Relaxed point defects in ZnAl2O4 (Fd-3m)

Each is one defect in a periodic cell, named by the atoms that it adds and removes. Nearby atoms may have rearranged, and its site needn't be the most stable one. Unless it was free, the lattice is the bulk crystal's, which may come from another functional.

One Zn vacancy (Al24O48Zn11, atomic moments summing to 1.8 μB), loosely relaxed in r2SCAN:
83
Lattice="-8.079 -4.0395 4.0395 -4.0395 4.0395 8.079 -4.0395 8.079 -4.0395" pbc="T T T"
Al -4.027 6.049 -2.032
O -5.944 6.174 -1.904
O -9.939 3.878 -0.166
O -4.152 6.178 -0.115
O -5.938 7.97 -0.113
Al -2.018 2.005 0.005
Al -8.07 4.057 0.015
Al -6.059 6.06 0.004
O -3.931 1.899 0.114
O -6.164 4.157 0.113
O -7.952 5.95 0.11
Zn -7.066 1.011 1.013
Zn -7.072 9.093 1.008
O -3.94 0.106 1.909
O -10.209 1.896 1.909
O -2.149 1.903 1.905
O -7.953 4.151 1.908
O -6.172 5.945 1.903
Al -2.035 0.011 2.004
Al -4.044 2.013 2.017
Al -6.057 4.041 2.021
Al -8.097 6.053 2.014
O -8.195 -0.114 2.126
O -5.944 2.135 2.133
O -4.155 3.924 2.129
O -8.182 7.971 2.134
O -12.282 3.879 2.178
O -9.942 6.209 2.176
Zn -5.075 -1.029 3.046
Zn -9.098 3.041 3.02
Zn -5.051 7.063 3.03
O -8.244 -1.872 3.873
O -9.992 -0.114 3.922
O -4.154 2.132 3.921
O -5.942 3.921 3.922
O -8.183 6.176 3.935
O -9.984 7.971 3.936
Al -8.07 -0.009 4.047
Al -6.062 2.018 4.044
Al -4.036 4.035 4.033
Al -12.103 4.058 4.048
Al -10.104 6.053 4.021
Al -8.078 8.075 4.04
O -6.174 0.124 4.15
O -7.967 1.908 4.151
O -10.21 4.152 4.165
O -12.008 5.951 4.166
O -6.171 8.188 4.154
O -7.965 9.975 4.152
Zn -7.072 5.038 5.046
Zn -11.11 9.093 5.046
Zn -11.105 1.011 5.051
O -7.968 0.124 5.943
O -6.171 1.906 5.947
O -3.927 4.146 5.93
O -10.215 5.945 5.946
O -7.963 8.188 5.946
Al -6.069 -0.02 6.048
O -12.004 4.156 5.954
Al -8.074 2.018 6.056
Al -10.097 4.041 6.06
Al -12.114 6.06 6.059
Al -6.059 8.073 6.058
O -9.985 2.135 6.173
O -8.196 3.921 6.176
O -14.022 6.173 6.173
O -5.955 6.171 6.163
O -12.231 7.97 6.18
Zn -9.072 -1.028 7.043
Zn -5.04 3.041 7.078
Zn -9.088 7.064 7.066
O -8.196 2.132 7.964
O -9.989 3.925 7.962
O -12.232 6.177 7.966
Al -10.1 2.013 8.073
Al -8.084 4.036 8.082
Al -14.149 6.049 8.09
O -10.209 0.107 8.178
O -12.003 1.899 8.187
O -6.187 4.145 8.191
O -10.213 1.903 9.968
Al -10.113 0.01 10.082
Al -12.113 2.006 10.1

One Zn vacancy (Al24O48Zn11, charge +2), loosely relaxed in r2SCAN:
83
Lattice="-8.079 -4.0395 4.0395 -4.0395 4.0395 8.079 -4.0395 8.079 -4.0395" pbc="T T T"
Al -3.981 6.013 -2.065
O -5.871 6.205 -1.936
O -4.09 6.234 -0.182
O -5.906 7.985 -0.141
Al -2.032 1.973 -0.002
Al -7.829 4.043 -0.017
Al -5.995 6.087 -0.021
O -3.916 1.869 0.108
O -6.047 4.168 0.083
O -7.93 5.91 0.074
Zn -7.064 0.989 1.031
Zn -7.079 9.081 0.996
O -11.473 5.225 1.337
O -7.944 4.137 1.841
O -3.942 0.089 1.899
O -10.171 1.881 1.852
O -2.147 1.878 1.887
O -6.154 5.931 1.864
Al -2.07 0.007 1.995
Al -4.043 2.003 2.001
Al -6.011 4.035 2.016
Al -8.066 6.028 1.986
O -8.166 -0.18 2.145
O -5.941 2.136 2.112
O -4.133 3.918 2.099
O -12.179 4.012 2.06
O -9.974 6.166 2.145
O -8.191 7.933 2.115
Zn -5.069 -1.039 3.022
Zn -9.085 3.045 3.018
Zn -5.001 6.985 3
O -8.2 -1.961 3.935
O -9.963 -0.153 3.911
O -4.143 2.123 3.906
O -5.93 3.924 3.903
O -8.2 6.137 3.903
O -9.981 7.96 3.926
Al -8.057 0 4.044
Al -6.055 2.014 4.025
Al -4.036 4.017 3.987
Al -10.102 6.055 4.044
Al -8.085 8.017 4.025
O -6.164 0.108 4.137
O -7.959 1.907 4.129
Al -12.098 4.076 4.078
O -6.152 8.069 4.146
O -7.899 9.958 4.125
O -10.218 4.168 4.154
O -12.017 5.968 4.186
Zn -11.079 1.002 5.017
Zn -7.066 5.02 5.041
Zn -11.09 9.116 5.039
O -7.949 0.125 5.922
O -6.162 1.905 5.929
O -3.863 4.103 5.926
O -7.927 8.166 5.922
Al -6.064 0.006 6.037
Al -8.072 2.024 6.036
O -12.019 4.18 5.969
O -10.233 5.96 5.96
O -9.986 2.147 6.143
Al -10.09 4.043 6.058
Al -12.11 6.068 6.069
Al -6.033 8.002 6.07
O -8.199 3.923 6.17
O -5.911 6.113 6.184
O -12.3 8.001 6.249
O -14.044 6.241 6.251
Zn -9.038 -1.06 6.969
Zn -9.018 7.019 7.042
Zn -5.033 3.018 7.059
Al -10.094 2.021 8.026
O -8.199 2.117 7.952
O -10.002 3.92 7.959
O -12.302 6.257 7.999
O -10.194 0.092 8.071
Al -8.084 4.016 8.07
Al -14.113 5.811 8.067
O -11.978 1.864 8.186
O -6.172 4.116 8.187
Al -10.081 -0.022 9.848
O -10.192 1.834 9.968
Al -12.088 1.952 10.082

One Zn vacancy (Al24O48Zn11, charge +4), loosely relaxed in r2SCAN:
83
Lattice="-8.079 -4.0395 4.0395 -4.0395 4.0395 8.079 -4.0395 8.079 -4.0395" pbc="T T T"
Al -3.972 5.916 -2.055
O -5.832 6.224 -1.96
O -4.06 6.265 -0.218
O -5.863 8.004 -0.185
Al -2.118 1.948 0.03
Al -7.836 4.05 -0.025
Al -5.985 6.096 -0.038
O -3.954 1.865 0.117
O -6.054 4.186 0.066
O -7.921 5.929 0.061
Zn -7.069 0.987 1.044
O -11.445 4.999 0.963
Zn -7.062 9.092 0.98
O -12.196 4.193 1.835
O -7.949 4.163 1.829
O -6.14 5.949 1.841
O -3.978 0.086 1.91
O -10.163 1.855 1.873
O -2.18 1.875 1.896
Al -2.133 0.007 1.986
Al -4.08 2.005 2.009
Al -6.015 4.051 2.004
Al -8.036 6.045 1.963
O -5.961 2.149 2.121
O -4.137 3.918 2.088
O -8.167 7.95 2.112
O -8.133 -0.24 2.213
O -9.942 6.235 2.166
Zn -5.099 -1.04 3.04
Zn -9.098 3.083 3
Zn -5.003 6.981 2.995
O -4.149 2.127 3.908
O -5.924 3.947 3.898
O -8.191 6.133 3.895
O -9.968 7.977 3.936
O -9.909 -0.214 3.95
Al -6.052 2.051 4.031
Al -4.032 4.011 3.976
Al -8.07 8.01 4.026
Al -8.057 0.129 4.057
O -7.966 1.962 4.139
O -10.234 4.188 4.144
Al -10.114 6.07 4.059
O -7.883 9.945 4.149
O -8.166 -2.205 4.195
O -6.187 0.126 4.155
Al -12.093 4.082 4.153
O -12.021 5.968 4.173
O -6.131 8.053 4.172
Zn -11.069 0.998 5.018
Zn -7.064 5.018 5.047
Zn -11.094 9.12 5.048
O -7.957 0.123 5.922
O -6.167 1.927 5.937
O -3.867 4.106 5.936
O -7.901 8.112 5.936
O -12.02 4.189 5.991
O -10.24 5.966 5.958
Al -6.059 0.048 6.052
Al -8.071 2.053 6.053
O -9.985 2.152 6.135
Al -10.092 4.054 6.065
Al -12.112 6.082 6.085
Al -6.007 7.977 6.091
O -8.205 3.943 6.178
O -5.855 6.073 6.243
O -12.297 8.007 6.245
O -14.045 6.23 6.253
Zn -9.07 -1.056 6.984
Zn -9.04 7.015 7.049
Zn -5.024 3.01 7.083
Al -10.091 2.014 8.018
O -8.208 2.117 7.956
O -10.018 3.911 7.964
O -12.294 6.254 8.013
O -10.198 0.093 8.086
Al -8.12 4.012 8.079
Al -14.093 5.8 8.075
O -11.974 1.859 8.159
O -6.213 4.108 8.187
Al -10.078 -0.031 9.861
O -10.209 1.827 9.988
Al -12.076 1.937 9.988

One Zn vacancy (Al24O48Zn11, charge +1, atomic moments summing to 0.9 μB), loosely relaxed in r2SCAN:
83
Lattice="-8.079 -4.0395 4.0395 -4.0395 4.0395 8.079 -4.0395 8.079 -4.0395" pbc="T T T"
Al -4.015 5.972 -2.027
O -5.914 6.18 -1.905
O -4.125 6.207 -0.131
O -5.91 7.985 -0.136
Al -1.953 1.985 -0.02
Al -7.848 4.057 -0.002
Al -6.016 6.083 0.002
O -3.885 1.878 0.102
O -6.062 4.159 0.093
O -7.937 5.916 0.085
Zn -7.059 1.021 1.016
Zn -7.071 9.102 0.999
O -11.37 4.652 1.271
O -3.941 0.093 1.893
O -10.199 1.884 1.871
O -2.119 1.863 1.884
O -7.946 4.141 1.857
O -6.168 5.937 1.881
Al -2.084 -0.011 1.997
Al -4.023 2.013 1.99
Al -6.019 4.042 2.022
Al -8.102 6.054 2.01
Al -10.089 8.053 1.991
O -8.185 -0.113 2.083
O -5.925 2.146 2.106
O -12.204 3.848 2.113
O -4.131 3.924 2.104
O -8.151 7.98 2.133
O -9.919 6.221 2.161
Zn -5.075 -1.04 3.027
Zn -9.09 3.037 3.015
Zn -5.024 6.997 3.024
O -8.2 -1.883 3.844
O -9.979 -0.122 3.902
O -4.13 2.133 3.895
O -5.924 3.92 3.902
O -8.182 6.156 3.933
O -9.982 7.984 3.945
Al -8.05 -0.041 4.015
Al -6.049 2.01 4.021
Al -4.033 4.03 3.99
Al -10.099 6.067 3.992
Al -8.09 8.031 4.028
O -6.149 0.126 4.124
O -7.953 1.904 4.122
Al -12.106 4.057 4.109
O -6.163 8.1 4.145
O -7.923 9.963 4.149
O -10.228 4.165 4.155
O -12.027 5.957 4.18
Zn -11.071 1.003 5.024
Zn -7.062 5.027 5.033
Zn -11.106 9.116 5.034
O -7.944 0.132 5.912
O -6.154 1.902 5.925
O -3.868 4.121 5.912
O -7.94 8.164 5.931
Al -8.063 2.019 6.023
O -12.026 4.187 5.987
O -10.24 5.97 5.953
O -9.983 2.16 6.144
Al -10.084 4.058 6.054
Al -12.116 6.081 6.07
O -5.938 6.138 6.144
Al -6.035 8.017 6.067
O -8.193 3.924 6.162
O -14.054 6.268 6.261
O -12.311 8.014 6.254
Zn -9.021 -1.055 6.956
Zn -9.019 7.012 7.047
Zn -5.019 3.02 7.051
O -8.199 2.132 7.943
Al -10.095 2.039 8.025
O -9.989 3.942 7.951
O -12.321 6.28 8.005
O -10.185 0.101 8.066
Al -8.068 4.031 8.058
Al -14.142 5.844 8.089
O -11.975 1.878 8.185
O -6.159 4.112 8.189
Al -10.091 0.002 9.849
O -10.187 1.856 9.948
Al -12.101 1.998 10.107

One Zn vacancy (Al24O48Zn11, charge +3, atomic moments summing to 0.9 μB), loosely relaxed in r2SCAN:
83
Lattice="-8.079 -4.0395 4.0395 -4.0395 4.0395 8.079 -4.0395 8.079 -4.0395" pbc="T T T"
Al -3.98 5.963 -2.067
O -5.855 6.214 -1.951
O -4.064 6.271 -0.218
O -5.872 8.005 -0.182
Al -2.101 1.947 0.025
Al -7.827 4.054 -0.019
Al -5.986 6.099 -0.035
O -3.952 1.87 0.112
O -6.043 4.187 0.076
O -7.92 5.929 0.064
O -11.451 4.946 0.918
Zn -7.062 9.092 0.983
Zn -7.071 0.983 1.052
O -7.948 4.159 1.836
O -6.134 5.949 1.847
O -3.97 0.089 1.901
O -10.161 1.866 1.87
O -2.181 1.877 1.894
O -12.209 4.137 1.879
Al -2.115 0.005 1.976
Al -4.073 2.006 2.008
Al -6.016 4.05 2.013
Al -8.039 6.05 1.974
O -5.961 2.148 2.123
O -4.139 3.923 2.093
O -8.164 7.955 2.122
O -8.135 -0.238 2.216
O -9.929 6.233 2.169
Zn -5.084 -1.036 3.032
Zn -9.087 3.07 3.01
Zn -4.998 6.991 2.998
O -9.915 -0.205 3.95
O -4.15 2.125 3.908
O -5.927 3.941 3.904
O -8.19 6.141 3.901
O -9.963 7.972 3.934
Al -6.053 2.038 4.035
Al -4.035 4.012 3.982
Al -8.065 8.015 4.029
O -8.179 -2.178 4.146
Al -8.052 0.094 4.071
O -6.177 0.115 4.15
O -7.963 1.943 4.141
Al -12.091 4.099 4.114
O -10.226 4.185 4.14
Al -10.105 6.068 4.055
O -7.883 9.951 4.14
O -12.019 5.98 4.177
O -6.126 8.057 4.179
Zn -11.077 1.002 5.013
Zn -11.095 9.118 5.037
Zn -7.062 5.022 5.051
O -7.952 0.129 5.932
O -6.169 1.926 5.936
O -3.869 4.095 5.934
O -7.902 8.142 5.938
Al -6.053 0.041 6.047
O -12.021 4.189 5.974
O -10.237 5.965 5.963
Al -8.075 2.043 6.054
O -9.991 2.151 6.138
Al -10.095 4.05 6.059
Al -12.107 6.081 6.076
Al -6.012 7.985 6.094
O -8.211 3.937 6.175
O -5.87 6.083 6.237
O -14.037 6.236 6.256
O -12.299 8.006 6.251
Zn -9.067 -1.055 6.975
Zn -9.038 7.025 7.04
Zn -5.032 3.009 7.078
Al -10.101 2.016 8.022
O -8.215 2.117 7.96
O -10.024 3.914 7.965
O -12.293 6.26 8.012
O -10.202 0.094 8.079
Al -8.119 4.014 8.075
Al -14.096 5.803 8.076
O -11.981 1.862 8.179
O -6.216 4.104 8.181
Al -10.082 -0.029 9.857
O -10.209 1.826 9.992
Al -12.085 1.928 10.032

One Zn vacancy (Al52O104Zn25, charge -2), relaxed in r2SCAN:
181
Lattice="12.1185 4.0395 0 4.0395 0 12.1185 0 -12.1185 4.0395" pbc="T T T"
Al 6.05 2.016 0.005
Zn 9.086 1.012 1.012
O 1.909 -2.152 1.91
O 9.973 -2.124 1.898
O 4.166 0.111 1.91
O 12.231 0.118 1.907
Al 2.014 -4.032 2.017
Al 8.073 -2.016 2.017
Al 6.045 0.008 2.017
Al 12.123 2.071 2.018
O 3.928 -4.159 2.135
O 6.173 -1.904 2.136
O 7.953 -0.116 2.136
O 10.19 2.11 2.147
Zn 7.084 -5.056 3.03
Zn 2.995 -0.981 2.999
Zn 11.112 -1.009 3.031
O 6.182 -8.193 3.921
O 3.929 -5.942 3.924
O 11.966 -5.907 3.885
O 2.137 -4.162 3.927
O 10.189 -4.131 3.911
O 7.955 -1.902 3.923
O 6.173 -0.116 3.929
Al 8.088 -8.077 4.043
Al 2.016 -6.069 4.043
Al 10.152 -6.065 4.042
Al 12.123 -4.091 4.042
Al 4.036 -4.037 4.035
Al 6.05 -2.016 4.036
Al 8.073 -0.001 4.042
Al 10.099 2.02 4.039
O 11.993 2.109 3.951
O 4.148 -2.132 4.15
O 4.169 -10.207 4.151
O 9.968 -7.97 4.15
O 1.91 -7.947 4.15
O 8.199 -6.176 4.152
O 5.944 -3.923 4.151
O 12.233 -2.138 4.153
O 1.91 0.11 4.172
O 9.973 0.106 4.162
O 8.184 1.898 4.166
Zn 5.051 -7.076 5.047
Zn 9.087 -3.027 5.043
Zn 5.048 1.011 5.056
Zn 13.129 1.002 5.051
O 5.938 -10.212 5.946
O 8.197 -7.967 5.945
O 1.907 -6.179 5.945
O 9.968 -6.173 5.946
O 4.157 -3.925 5.941
O 12.23 -3.909 5.946
O 5.942 -2.136 5.943
O 8.189 0.11 5.951
O 9.976 1.895 5.954
Al 3.986 -10.102 6.057
Al 2.016 -8.131 6.057
Al 10.15 -8.077 6.055
Al 8.09 -6.067 6.052
Al 6.063 -4.042 6.056
Al 4.035 -2.018 6.056
Al 12.125 -2.031 6.053
Al 10.097 -0.005 6.061
Al 8.076 2.018 6.065
O 2.172 -9.946 6.214
O 3.948 -8.17 6.188
O 11.966 -8.233 6.213
O 6.18 -5.943 6.172
O 7.963 -4.154 6.17
O 2.136 -1.911 6.178
O 10.213 -1.904 6.174
O 3.927 -0.119 6.181
O 12.004 -0.123 6.179
Zn 11.143 -5.085 7.031
Zn 7.068 -9.091 7.065
Zn 3.031 -5.061 7.066
Zn 7.065 -1.009 7.084
Al 2.016 -10.103 8.029
O 3.948 -9.972 7.99
O 2.146 -8.169 7.99
O 10.19 -8.207 7.988
Al 12.123 -8.076 8.027
O 7.963 -5.943 7.962
O 6.179 -4.157 7.958
O 3.926 -1.91 7.96
O 12.005 -1.902 7.965
O 10.218 -0.119 7.962
Al 4.039 -8.08 8.081
Al 6.065 -6.059 8.08
Al 8.091 -4.045 8.07
Al 10.105 -2.031 8.073
Al 4.043 0.004 8.087
Al 12.12 -0.003 8.078
Al 14.144 2.023 8.083
O 5.954 -7.957 8.205
O 4.165 -6.165 8.202
O 12.23 -6.172 8.21
O 9.996 -3.937 8.181
O 8.205 -2.145 8.185
O 5.944 0.114 8.2
O 14.026 0.116 8.196
O 12.237 1.903 8.194
Zn 9.086 -7.071 9.087
Zn 5.056 -3.032 9.089
Zn 13.127 -3.028 9.093
Zn 9.091 1.01 9.088
O 4.162 -7.952 9.994
O 12.233 -7.966 9.98
O 5.952 -6.166 9.99
O 14.024 -6.174 9.982
O 8.204 -3.933 9.972
O 9.994 -2.144 9.974
O 4.149 0.11 9.967
O 12.235 0.118 9.983
O 14.029 1.912 9.988
Al 2.017 -12.115 10.09
Al 6.062 -8.075 10.105
Al 4.043 -6.053 10.102
Al 12.124 -6.066 10.088
Al 10.103 -4.046 10.088
Al 8.08 -2.019 10.099
Al 14.143 0.01 10.102
Al 12.124 2.025 10.102
O 6.176 -9.982 10.224
O 7.963 -8.193 10.223
O 10.212 -5.946 10.217
O 3.924 -4.153 10.214
O 12.001 -4.155 10.216
O 6.187 -1.928 10.191
O 14.253 -1.896 10.215
O 7.988 -0.125 10.19
Al 6.054 0.005 10.152
O 10.219 2.135 10.21
Zn 3.03 -9.091 11.108
Zn 11.113 -9.088 11.098
Zn 7.075 -5.032 11.119
Zn 11.092 -1 11.11
Zn 15.179 3.062 11.142
O 7.965 -9.983 12.004
O 6.177 -8.19 12.005
O 14.252 -8.198 11.996
O 3.923 -5.934 12.002
O 11.999 -5.944 11.997
O 10.214 -4.158 12.001
O 7.988 -1.928 11.992
O 6.21 -0.152 11.967
O 14.25 -0.113 12.002
O 11.998 2.132 12.001
Al 6.052 -10.103 12.132
Al 8.076 -8.083 12.128
Al 10.1 -6.061 12.117
Al 4.044 -4.027 12.126
Al 12.116 -4.037 12.114
Al 6.055 -1.966 12.124
Al 14.135 -2.013 12.118
Al 8.024 0.006 12.123
O 4.153 -10.212 12.237
O 9.982 -7.967 12.235
O 8.196 -6.176 12.238
O 5.946 -3.918 12.234
O 14.016 -3.914 12.224
O 4.151 -2.149 12.231
O 12.226 -2.129 12.228
O 9.976 0.117 12.234
Zn 5.049 -7.064 13.127
Zn 13.132 -7.068 13.12
Zn 9.088 -3.028 13.129
O 5.948 -10.209 14.009
O 8.191 -7.969 14.03
O 9.984 -6.177 14.023
O 12.225 -3.916 14.013
Al 10.097 -8.084 14.142
Al 8.077 -6.064 14.144
Al 14.14 -4.039 14.137
Al 4.043 -10.103 14.189
O 3.914 -8.169 14.228
O 12.002 -8.194 14.248
O 14.229 -5.932 14.227
O 6.177 -5.939 14.251
Zn 7.038 -9.117 15.18
